Relaxed structures from a DFT study of SF6 adsorbed on hydroxylated wurtzite ZnO(10-10), with 3.0 terminal OH, 3.0 bridging OH and 3.0 H2O per nm²

They can include metastable forms and reference structures, such as a clean host or a free molecule. Learned potentials proposed many of the starting structures, and made any amorphous part.

A slab (F6H32O80SZn64), relaxed in r2SCAN+rVV10 with the first 88 atoms held:
183
Lattice="12.9027 0 0 0 10.3924 0 0 0 35" pbc="T T F"
H 1.854 4.167 5.003
H 8.318 4.17 5.008
H 1.847 9.373 5
H 8.319 9.37 5.009
H 6.069 4.037 5.57
H 12.515 4.037 5.569
H 6.075 9.238 5.571
H 12.517 9.236 5.568
O 1.286 4.003 5.761
O 5.088 4.026 5.765
O 7.744 4.007 5.762
O 11.533 4.026 5.764
O 1.282 9.206 5.76
O 5.092 9.226 5.764
O 7.747 9.205 5.763
O 11.533 9.224 5.76
H 4.942 3.122 6.176
H 11.389 3.121 6.174
H 4.946 8.321 6.171
H 11.388 8.32 6.169
H 1.544 2.453 6.562
H 7.999 2.456 6.565
H 1.546 7.647 6.561
H 8.002 7.651 6.565
O 4.84 1.925 7.349
O 11.291 1.925 7.347
Zn 1.596 5.087 7.326
Zn 8.048 5.091 7.327
O 4.841 7.121 7.347
O 11.292 7.121 7.347
Zn 1.595 10.286 7.326
Zn 8.048 10.287 7.33
Zn 4.858 0.016 7.388
Zn 11.307 0.016 7.384
O 1.598 1.899 7.387
O 8.049 1.902 7.389
Zn 4.857 5.213 7.388
Zn 11.308 5.212 7.388
O 1.599 7.095 7.386
O 8.051 7.097 7.39
Zn 3.285 2.573 8.286
Zn 6.37 2.577 8.334
Zn 9.738 2.574 8.288
Zn 12.822 2.575 8.333
O 3.223 4.545 8.29
O 9.675 4.546 8.292
Zn 3.287 7.769 8.285
Zn 6.372 7.772 8.333
Zn 9.739 7.77 8.288
Zn 12.823 7.772 8.332
O 3.223 9.742 8.289
O 9.676 9.742 8.292
O 0.008 4.541 8.365
O 6.46 4.542 8.366
O 0.007 9.737 8.365
O 6.46 9.737 8.367
O 3.217 1.942 10.145
O 9.669 1.943 10.146
O 3.217 7.139 10.144
O 9.669 7.139 10.147
O 0 1.941 10.18
O 6.451 1.942 10.181
Zn 0.002 5.164 10.217
Zn 3.221 5.161 10.169
Zn 6.453 5.164 10.218
Zn 9.673 5.161 10.171
O 0 7.138 10.18
O 6.451 7.138 10.181
Zn 0.001 10.359 10.217
Zn 3.221 10.357 10.169
Zn 6.452 10.36 10.218
Zn 9.673 10.357 10.171
Zn 1.617 2.58 11.08
Zn 4.825 2.575 11.082
Zn 8.068 2.58 11.08
Zn 11.278 2.576 11.082
O 1.624 4.546 11.136
O 4.824 4.545 11.131
O 8.075 4.546 11.136
O 11.277 4.545 11.132
Zn 1.617 7.777 11.079
Zn 4.826 7.771 11.081
Zn 8.068 7.777 11.08
Zn 11.279 7.772 11.082
O 1.623 9.742 11.136
O 4.824 9.74 11.131
O 8.075 9.743 11.136
O 11.276 9.74 11.132
O 1.598 1.962 12.952
O 4.844 1.959 12.957
O 8.049 1.962 12.953
O 11.294 1.959 12.956
Zn 1.607 5.191 12.988
Zn 4.842 5.183 12.984
Zn 8.059 5.19 12.989
Zn 11.293 5.184 12.984
O 1.597 7.16 12.951
O 4.843 7.156 12.956
O 8.049 7.159 12.952
O 11.294 7.156 12.957
Zn 1.608 10.386 12.989
Zn 4.842 10.379 12.984
Zn 8.059 10.386 12.99
Zn 11.293 10.379 12.984
Zn 3.218 2.583 13.875
Zn 6.45 2.579 13.918
Zn 9.669 2.582 13.876
Zn 12.9 2.58 13.915
O 0.002 4.558 13.927
O 3.22 4.555 13.898
O 6.453 4.557 13.927
O 9.674 4.555 13.9
Zn 3.217 7.78 13.874
Zn 6.449 7.776 13.917
Zn 9.668 7.779 13.876
Zn 12.9 7.776 13.916
O 0.003 9.754 13.927
O 3.222 9.753 13.903
O 6.453 9.754 13.93
O 9.673 9.752 13.902
O 3.211 1.958 15.723
O 9.664 1.957 15.724
Zn 3.295 5.193 15.741
Zn 9.755 5.19 15.745
O 3.209 7.158 15.722
O 9.662 7.154 15.723
Zn 3.301 10.386 15.749
Zn 9.752 10.385 15.749
O 6.447 1.965 15.797
O 12.899 1.964 15.792
Zn 6.384 5.186 15.786
Zn 12.834 5.187 15.786
O 6.446 7.159 15.794
O 12.897 7.16 15.793
Zn 6.384 10.383 15.79
Zn 12.835 10.383 15.786
Zn 4.814 2.635 16.699
Zn 11.267 2.631 16.7
O 1.618 4.514 16.69
O 4.826 4.543 16.723
O 8.075 4.512 16.682
O 11.284 4.54 16.734
Zn 4.814 7.829 16.7
Zn 11.265 7.827 16.7
O 1.619 9.711 16.693
O 4.832 9.738 16.737
O 8.071 9.707 16.69
O 11.285 9.736 16.733
Zn 1.621 2.508 16.757
Zn 8.075 2.505 16.764
Zn 1.62 7.704 16.759
Zn 8.073 7.701 16.761
H 1.669 5.07 17.514
H 8.125 5.065 17.507
H 1.669 10.265 17.517
H 8.128 10.266 17.512
H 4.726 0.547 17.914
H 11.191 0.54 17.909
H 4.722 5.73 17.892
H 11.181 5.736 17.91
O 1.928 1.43 18.326
O 8.393 1.408 18.318
O 11.045 1.443 18.322
O 4.577 1.451 18.323
O 1.926 6.618 18.323
O 4.579 6.631 18.314
O 8.378 6.615 18.324
O 11.035 6.639 18.322
H 3.593 1.462 18.514
H 10.063 1.451 18.515
H 3.597 6.646 18.509
H 10.053 6.65 18.516
H 1.351 1.592 19.077
H 7.816 1.553 19.072
F 6.556 3.965 19.139
H 1.352 6.779 19.077
H 7.802 6.775 19.077
F 4.769 3.942 20.462
F 6.356 2.397 20.712
S 6.32 3.974 20.7
F 6.297 5.547 20.688
F 7.879 4.003 20.928
F 6.088 3.979 22.255

A slab (F6H32O80SZn64), relaxed in r2SCAN+rVV10 with the first 88 atoms held:
183
Lattice="12.9027 0 0 0 10.3924 0 0 0 35" pbc="T T F"
H 1.854 4.167 5.003
H 8.318 4.17 5.008
H 1.847 9.373 5
H 8.319 9.37 5.009
H 6.069 4.037 5.57
H 12.515 4.037 5.569
H 6.075 9.238 5.571
H 12.517 9.236 5.568
O 1.286 4.003 5.761
O 5.088 4.026 5.765
O 7.744 4.007 5.762
O 11.533 4.026 5.764
O 1.282 9.206 5.76
O 5.092 9.226 5.764
O 7.747 9.205 5.763
O 11.533 9.224 5.76
H 4.942 3.122 6.176
H 11.389 3.121 6.174
H 4.946 8.321 6.171
H 11.388 8.32 6.169
H 1.544 2.453 6.562
H 7.999 2.456 6.565
H 1.546 7.647 6.561
H 8.002 7.651 6.565
O 4.84 1.925 7.349
O 11.291 1.925 7.347
Zn 1.596 5.087 7.326
Zn 8.048 5.091 7.327
O 4.841 7.121 7.347
O 11.292 7.121 7.347
Zn 1.595 10.286 7.326
Zn 8.048 10.287 7.33
Zn 4.858 0.016 7.388
Zn 11.307 0.016 7.384
O 1.598 1.899 7.387
O 8.049 1.902 7.389
Zn 4.857 5.213 7.388
Zn 11.308 5.212 7.388
O 1.599 7.095 7.386
O 8.051 7.097 7.39
Zn 3.285 2.573 8.286
Zn 6.37 2.577 8.334
Zn 9.738 2.574 8.288
Zn 12.822 2.575 8.333
O 3.223 4.545 8.29
O 9.675 4.546 8.292
Zn 3.287 7.769 8.285
Zn 6.372 7.772 8.333
Zn 9.739 7.77 8.288
Zn 12.823 7.772 8.332
O 3.223 9.742 8.289
O 9.676 9.742 8.292
O 0.008 4.541 8.365
O 6.46 4.542 8.366
O 0.007 9.737 8.365
O 6.46 9.737 8.367
O 3.217 1.942 10.145
O 9.669 1.943 10.146
O 3.217 7.139 10.144
O 9.669 7.139 10.147
O 0 1.941 10.18
O 6.451 1.942 10.181
Zn 0.002 5.164 10.217
Zn 3.221 5.161 10.169
Zn 6.453 5.164 10.218
Zn 9.673 5.161 10.171
O 0 7.138 10.18
O 6.451 7.138 10.181
Zn 0.001 10.359 10.217
Zn 3.221 10.357 10.169
Zn 6.452 10.36 10.218
Zn 9.673 10.357 10.171
Zn 1.617 2.58 11.08
Zn 4.825 2.575 11.082
Zn 8.068 2.58 11.08
Zn 11.278 2.576 11.082
O 1.624 4.546 11.136
O 4.824 4.545 11.131
O 8.075 4.546 11.136
O 11.277 4.545 11.132
Zn 1.617 7.777 11.079
Zn 4.826 7.771 11.081
Zn 8.068 7.777 11.08
Zn 11.279 7.772 11.082
O 1.623 9.742 11.136
O 4.824 9.74 11.131
O 8.075 9.743 11.136
O 11.276 9.74 11.132
O 1.597 1.963 12.952
O 4.843 1.96 12.956
O 8.049 1.964 12.952
O 11.295 1.96 12.957
Zn 1.607 5.19 12.989
Zn 4.841 5.184 12.983
Zn 8.06 5.191 12.989
Zn 11.294 5.184 12.985
O 1.598 7.159 12.952
O 4.843 7.156 12.955
O 8.05 7.159 12.952
O 11.296 7.156 12.957
Zn 1.608 10.386 12.989
Zn 4.841 10.38 12.983
Zn 8.058 10.388 12.988
Zn 11.293 10.38 12.984
Zn 3.217 2.584 13.875
Zn 6.449 2.581 13.915
Zn 9.669 2.585 13.874
Zn 12.901 2.581 13.918
O 0.002 4.559 13.93
O 3.222 4.556 13.902
O 6.454 4.558 13.927
O 9.674 4.558 13.904
Zn -0.001 7.776 13.919
Zn 3.217 7.779 13.875
Zn 6.449 7.777 13.914
Zn 9.669 7.779 13.875
O 0.003 9.754 13.927
O 3.222 9.751 13.9
O 6.453 9.755 13.927
O 9.671 9.752 13.898
O 3.212 1.959 15.722
O 9.661 1.964 15.723
Zn 3.301 5.19 15.748
O 3.213 7.155 15.723
O 9.662 7.155 15.723
Zn 3.304 10.387 15.745
Zn 9.745 10.391 15.74
O 6.447 1.965 15.792
O 12.898 1.964 15.795
Zn 6.384 5.188 15.785
Zn 9.754 5.19 15.75
Zn 12.835 5.188 15.79
O 6.448 7.16 15.791
O 12.899 7.162 15.798
Zn 6.383 10.385 15.785
Zn 12.836 10.384 15.787
Zn 4.815 2.632 16.701
Zn 11.266 2.633 16.701
O 1.621 4.511 16.688
O 4.834 4.541 16.733
O 8.071 4.516 16.693
O 11.284 4.543 16.739
Zn 4.816 7.829 16.699
Zn 11.265 7.832 16.699
O 1.624 9.71 16.684
O 4.834 9.737 16.733
O 8.069 9.712 16.689
O 11.277 9.74 16.721
Zn 1.623 2.506 16.76
Zn 8.072 2.51 16.76
Zn 1.625 7.703 16.763
Zn 8.073 7.705 16.757
H 1.678 5.07 17.51
H 8.121 5.072 17.516
H 1.672 10.258 17.511
H 8.12 10.267 17.513
H 4.731 0.541 17.911
H 11.173 0.535 17.894
H 4.742 5.738 17.909
H 11.179 5.748 17.92
O 1.932 1.425 18.326
O 4.584 1.445 18.322
O 8.377 1.424 18.323
O 11.03 1.436 18.316
O 1.943 6.605 18.316
O 4.596 6.641 18.321
O 8.38 6.628 18.326
O 11.029 6.652 18.327
H 3.601 1.456 18.513
H 10.048 1.451 18.51
H 3.613 6.649 18.513
H 10.045 6.662 18.516
H 1.367 1.599 19.083
H 7.803 1.586 19.077
H 1.369 6.747 19.072
H 7.803 6.79 19.077
F 0.033 9.213 19.123
F 12.856 0.413 20.682
F 0.073 7.657 20.719
S 0.008 9.233 20.701
F 11.344 9.172 20.674
F 1.583 9.291 20.716
F 12.892 9.249 22.272

A slab (F6H32O80SZn64), relaxed in r2SCAN+rVV10 with the first 88 atoms held:
183
Lattice="12.9027 0 0 0 10.3924 0 0 0 35" pbc="T T F"
H 1.854 4.167 5.003
H 8.318 4.17 5.008
H 1.847 9.373 5
H 8.319 9.37 5.009
H 6.069 4.037 5.57
H 12.515 4.037 5.569
H 6.075 9.238 5.571
H 12.517 9.236 5.568
O 1.286 4.003 5.761
O 5.088 4.026 5.765
O 7.744 4.007 5.762
O 11.533 4.026 5.764
O 1.282 9.206 5.76
O 5.092 9.226 5.764
O 7.747 9.205 5.763
O 11.533 9.224 5.76
H 4.942 3.122 6.176
H 11.389 3.121 6.174
H 4.946 8.321 6.171
H 11.388 8.32 6.169
H 1.544 2.453 6.562
H 7.999 2.456 6.565
H 1.546 7.647 6.561
H 8.002 7.651 6.565
O 4.84 1.925 7.349
O 11.291 1.925 7.347
Zn 1.596 5.087 7.326
Zn 8.048 5.091 7.327
O 4.841 7.121 7.347
O 11.292 7.121 7.347
Zn 1.595 10.286 7.326
Zn 8.048 10.287 7.33
Zn 4.858 0.016 7.388
Zn 11.307 0.016 7.384
O 1.598 1.899 7.387
O 8.049 1.902 7.389
Zn 4.857 5.213 7.388
Zn 11.308 5.212 7.388
O 1.599 7.095 7.386
O 8.051 7.097 7.39
Zn 3.285 2.573 8.286
Zn 6.37 2.577 8.334
Zn 9.738 2.574 8.288
Zn 12.822 2.575 8.333
O 3.223 4.545 8.29
O 9.675 4.546 8.292
Zn 3.287 7.769 8.285
Zn 6.372 7.772 8.333
Zn 9.739 7.77 8.288
Zn 12.823 7.772 8.332
O 3.223 9.742 8.289
O 9.676 9.742 8.292
O 0.008 4.541 8.365
O 6.46 4.542 8.366
O 0.007 9.737 8.365
O 6.46 9.737 8.367
O 3.217 1.942 10.145
O 9.669 1.943 10.146
O 3.217 7.139 10.144
O 9.669 7.139 10.147
O 0 1.941 10.18
O 6.451 1.942 10.181
Zn 0.002 5.164 10.217
Zn 3.221 5.161 10.169
Zn 6.453 5.164 10.218
Zn 9.673 5.161 10.171
O 0 7.138 10.18
O 6.451 7.138 10.181
Zn 0.001 10.359 10.217
Zn 3.221 10.357 10.169
Zn 6.452 10.36 10.218
Zn 9.673 10.357 10.171
Zn 1.617 2.58 11.08
Zn 4.825 2.575 11.082
Zn 8.068 2.58 11.08
Zn 11.278 2.576 11.082
O 1.624 4.546 11.136
O 4.824 4.545 11.131
O 8.075 4.546 11.136
O 11.277 4.545 11.132
Zn 1.617 7.777 11.079
Zn 4.826 7.771 11.081
Zn 8.068 7.777 11.08
Zn 11.279 7.772 11.082
O 1.623 9.742 11.136
O 4.824 9.74 11.131
O 8.075 9.743 11.136
O 11.276 9.74 11.132
O 1.597 1.962 12.952
O 4.841 1.959 12.956
O 8.048 1.963 12.952
O 11.294 1.959 12.957
Zn 1.607 5.19 12.989
Zn 4.84 5.183 12.984
Zn 8.059 5.19 12.989
Zn 11.293 5.184 12.985
O 1.597 7.158 12.952
O 4.841 7.155 12.956
O 8.048 7.159 12.952
O 11.294 7.156 12.957
Zn 1.607 10.386 12.989
Zn 4.84 10.379 12.983
Zn 8.056 10.387 12.988
Zn 11.292 10.379 12.984
Zn 3.216 2.583 13.876
Zn 6.447 2.58 13.916
Zn 9.668 2.585 13.874
Zn 12.9 2.58 13.917
O 0.001 4.558 13.93
O 3.221 4.555 13.902
O 6.453 4.557 13.927
O 9.672 4.557 13.903
Zn 3.216 7.778 13.876
Zn 6.448 7.776 13.915
Zn 9.668 7.778 13.875
Zn 12.901 7.775 13.918
O 0.002 9.752 13.926
O 3.221 9.75 13.901
O 6.452 9.754 13.927
O 9.67 9.751 13.897
O 3.21 1.958 15.723
O 9.659 1.962 15.722
Zn 3.299 5.188 15.749
Zn 9.751 5.189 15.75
O 3.209 7.153 15.724
O 9.66 7.154 15.722
Zn 3.301 10.386 15.746
Zn 9.742 10.39 15.739
O 6.444 1.963 15.793
O 12.896 1.963 15.794
Zn 6.382 5.187 15.786
Zn 12.834 5.186 15.79
O 6.445 7.159 15.792
O 12.897 7.16 15.796
Zn 6.38 10.383 15.786
Zn 12.834 10.383 15.785
Zn 4.812 2.63 16.701
Zn 11.264 2.631 16.7
O 1.619 4.51 16.69
O 4.832 4.539 16.733
O 8.069 4.514 16.693
O 11.282 4.54 16.738
Zn 4.813 7.826 16.7
Zn 11.263 7.83 16.697
O 1.621 9.708 16.683
O 4.831 9.735 16.733
O 8.068 9.71 16.69
O 11.274 9.738 16.718
Zn 1.62 2.504 16.761
Zn 8.07 2.507 16.76
Zn 1.621 7.701 16.764
Zn 8.071 7.704 16.757
H 1.674 5.068 17.513
H 8.119 5.069 17.517
H 1.67 10.257 17.509
H 8.119 10.266 17.513
H 4.729 0.54 17.912
H 11.172 0.529 17.886
H 4.736 5.735 17.909
H 11.178 5.744 17.915
O 1.929 1.422 18.326
O 4.583 1.443 18.322
O 8.377 1.421 18.323
O 11.031 1.429 18.311
O 1.937 6.607 18.32
O 4.59 6.638 18.321
O 8.38 6.626 18.326
O 11.028 6.648 18.323
H 10.049 1.444 18.507
H 3.6 1.454 18.516
H 3.608 6.647 18.515
H 10.044 6.658 18.513
H 1.359 1.589 19.081
H 7.803 1.581 19.077
H 1.361 6.753 19.074
H 7.805 6.789 19.078
F 0.021 9.213 19.114
F 11.211 9.203 20.532
F 12.752 0.412 20.666
F 12.804 7.655 20.704
S 12.773 9.231 20.685
F 1.44 9.257 20.828
F 12.626 9.246 22.25

A slab (F6H32O80SZn64), relaxed in r2SCAN+rVV10 with the first 88 atoms held:
183
Lattice="12.9027 0 0 0 10.3924 0 0 0 35" pbc="T T F"
H 1.854 4.167 5.003
H 8.318 4.17 5.008
H 1.847 9.373 5
H 8.319 9.37 5.009
H 6.069 4.037 5.57
H 12.515 4.037 5.569
H 6.075 9.238 5.571
H 12.517 9.236 5.568
O 1.286 4.003 5.761
O 5.088 4.026 5.765
O 7.744 4.007 5.762
O 11.533 4.026 5.764
O 1.282 9.206 5.76
O 5.092 9.226 5.764
O 7.747 9.205 5.763
O 11.533 9.224 5.76
H 4.942 3.122 6.176
H 11.389 3.121 6.174
H 4.946 8.321 6.171
H 11.388 8.32 6.169
H 1.544 2.453 6.562
H 7.999 2.456 6.565
H 1.546 7.647 6.561
H 8.002 7.651 6.565
O 4.84 1.925 7.349
O 11.291 1.925 7.347
Zn 1.596 5.087 7.326
Zn 8.048 5.091 7.327
O 4.841 7.121 7.347
O 11.292 7.121 7.347
Zn 1.595 10.286 7.326
Zn 8.048 10.287 7.33
Zn 4.858 0.016 7.388
Zn 11.307 0.016 7.384
O 1.598 1.899 7.387
O 8.049 1.902 7.389
Zn 4.857 5.213 7.388
Zn 11.308 5.212 7.388
O 1.599 7.095 7.386
O 8.051 7.097 7.39
Zn 3.285 2.573 8.286
Zn 6.37 2.577 8.334
Zn 9.738 2.574 8.288
Zn 12.822 2.575 8.333
O 3.223 4.545 8.29
O 9.675 4.546 8.292
Zn 3.287 7.769 8.285
Zn 6.372 7.772 8.333
Zn 9.739 7.77 8.288
Zn 12.823 7.772 8.332
O 3.223 9.742 8.289
O 9.676 9.742 8.292
O 0.008 4.541 8.365
O 6.46 4.542 8.366
O 0.007 9.737 8.365
O 6.46 9.737 8.367
O 3.217 1.942 10.145
O 9.669 1.943 10.146
O 3.217 7.139 10.144
O 9.669 7.139 10.147
O 0 1.941 10.18
O 6.451 1.942 10.181
Zn 0.002 5.164 10.217
Zn 3.221 5.161 10.169
Zn 6.453 5.164 10.218
Zn 9.673 5.161 10.171
O 0 7.138 10.18
O 6.451 7.138 10.181
Zn 0.001 10.359 10.217
Zn 3.221 10.357 10.169
Zn 6.452 10.36 10.218
Zn 9.673 10.357 10.171
Zn 1.617 2.58 11.08
Zn 4.825 2.575 11.082
Zn 8.068 2.58 11.08
Zn 11.278 2.576 11.082
O 1.624 4.546 11.136
O 4.824 4.545 11.131
O 8.075 4.546 11.136
O 11.277 4.545 11.132
Zn 1.617 7.777 11.079
Zn 4.826 7.771 11.081
Zn 8.068 7.777 11.08
Zn 11.279 7.772 11.082
O 1.623 9.742 11.136
O 4.824 9.74 11.131
O 8.075 9.743 11.136
O 11.276 9.74 11.132
O 1.597 1.963 12.952
O 4.843 1.96 12.957
O 8.048 1.963 12.953
O 11.294 1.96 12.956
Zn 1.606 5.192 12.987
Zn 4.841 5.184 12.983
Zn 8.059 5.191 12.989
Zn 11.292 5.184 12.984
O 1.597 7.16 12.952
O 4.842 7.157 12.956
O 8.048 7.16 12.953
O 11.294 7.157 12.957
Zn 1.608 10.387 12.989
Zn 4.841 10.38 12.984
Zn 8.058 10.387 12.99
Zn 11.292 10.38 12.984
Zn 3.217 2.583 13.876
Zn 6.449 2.58 13.919
Zn 9.668 2.583 13.876
Zn 12.9 2.581 13.915
O 0.002 4.559 13.928
O 3.219 4.556 13.898
O 6.453 4.558 13.927
O 9.673 4.556 13.9
Zn 3.217 7.782 13.874
Zn 6.448 7.778 13.917
Zn 9.668 7.78 13.875
Zn 12.9 7.777 13.916
O 0.002 9.755 13.928
O 3.221 9.754 13.904
O 6.452 9.756 13.93
O 9.672 9.753 13.902
O 3.209 1.96 15.724
O 9.662 1.96 15.724
Zn 3.293 5.196 15.741
Zn 9.754 5.192 15.745
O 3.208 7.16 15.723
O 9.662 7.156 15.723
Zn 9.751 10.387 15.748
O 6.445 1.966 15.798
O 12.897 1.965 15.792
Zn 6.383 5.189 15.786
Zn 12.833 5.189 15.787
O 6.445 7.161 15.794
O 12.897 7.162 15.793
Zn 3.301 10.387 15.75
Zn 6.382 10.385 15.791
Zn 12.834 10.385 15.786
Zn 4.812 2.637 16.7
Zn 11.265 2.634 16.7
O 1.618 4.516 16.69
O 4.825 4.546 16.722
O 8.074 4.515 16.683
O 11.283 4.542 16.734
Zn 4.813 7.83 16.701
Zn 11.264 7.83 16.7
O 1.618 9.713 16.693
O 4.831 9.74 16.739
O 8.07 9.709 16.689
O 11.284 9.739 16.733
Zn 1.62 2.51 16.758
Zn 8.073 2.508 16.765
Zn 1.619 7.706 16.76
Zn 8.072 7.704 16.76
H 1.668 5.072 17.514
H 8.123 5.066 17.508
H 1.668 10.268 17.517
H 8.127 10.268 17.511
H 11.188 0.544 17.91
H 4.726 0.552 17.919
H 4.72 5.731 17.891
H 11.181 5.74 17.913
O 1.926 1.432 18.326
O 8.39 1.41 18.318
O 11.042 1.447 18.322
O 4.575 1.456 18.326
O 1.925 6.621 18.324
O 4.579 6.631 18.315
O 8.381 6.621 18.325
O 11.034 6.644 18.323
H 3.591 1.466 18.515
H 10.059 1.454 18.515
H 3.597 6.646 18.51
H 10.052 6.655 18.516
H 1.35 1.594 19.078
H 7.813 1.554 19.073
F 6.531 4.002 19.13
H 1.35 6.782 19.077
H 7.809 6.788 19.079
F 4.819 3.975 20.549
F 6.424 2.439 20.716
S 6.38 4.015 20.702
F 6.348 5.588 20.687
F 7.949 4.052 20.844
F 6.234 4.024 22.267
